Relaxed point defects in Fe2CoGa (F-43m)

Each is one defect in a periodic cell, named by the atoms that it adds and removes. Nearby atoms may have rearranged, and its site needn't be the most stable one. Unless it was free, the lattice is the bulk crystal's, which may come from another functional.

One Fe vacancy (Co16Fe31Ga16, net moment 103.2 μB), relaxed in r2SCAN:
63
Lattice="-5.7281 5.7281 -5.7281 5.7281 5.7281 -5.7281 5.7281 -5.7281 -5.7281" pbc="T T T"
Ga 4.273 4.273 -12.867
Fe 2.815 2.815 -11.468
Co 5.728 2.864 -11.456
Co 2.864 5.728 -11.456
Fe 1.398 1.398 -10.058
Ga 4.317 1.455 -10.001
Fe 7.145 1.453 -10.003
Ga 1.455 4.317 -10.001
Fe 4.275 4.275 -10.039
Fe 1.453 7.145 -10.003
Fe 2.815 -0.012 -8.641
Co 5.728 0 -8.592
Fe 8.641 0.012 -8.641
Fe -0.012 2.815 -8.641
Co 2.875 2.875 -8.582
Co 0 5.728 -8.592
Fe 0.012 8.641 -8.641
Co 0 0 -8.504
Fe 5.717 2.913 -8.544
Fe 2.913 5.717 -8.544
Ga 4.273 -1.411 -7.184
Fe 7.181 -1.417 -7.181
Fe 4.275 1.417 -7.181
Ga 7.184 1.411 -7.184
Ga -1.411 4.273 -7.184
Fe 1.417 4.275 -7.181
Fe -1.417 7.181 -7.181
Ga 1.411 7.184 -7.184
Fe 1.453 -1.453 -7.145
Fe -1.453 1.453 -7.145
Ga 1.455 1.455 -7.139
Ga 4.417 4.417 -7.039
Fe 2.913 -2.913 -5.717
Co 5.728 -2.775 -5.728
Fe 0 0 -5.728
Co 2.864 0 -5.728
Fe 5.728 0 -5.728
Co 5.728 2.775 -5.728
Fe -2.913 2.913 -5.717
Co 0 2.864 -5.728
Fe 2.913 2.913 -5.74
Co -2.775 5.728 -5.728
Fe 0 5.728 -5.728
Co 2.775 5.728 -5.728
Ga 4.417 -4.417 -4.417
Ga -4.417 4.417 -4.417
Ga 1.455 -1.455 -4.317
Fe 4.275 -1.417 -4.275
Ga 4.273 1.411 -4.273
Ga -1.455 1.455 -4.317
Fe 1.453 1.453 -4.311
Fe -1.417 4.275 -4.275
Ga 1.411 4.273 -4.273
Fe 4.33 4.33 -4.33
Co 0 0 -2.953
Co 2.875 -2.875 -2.875
Co -2.875 2.875 -2.875
Co 2.854 2.854 -2.854
Fe 2.815 0.012 -2.815
Fe 0.012 2.815 -2.815
Fe 1.398 -1.398 -1.398
Fe -1.398 1.398 -1.398
Ga 1.311 1.311 -1.311
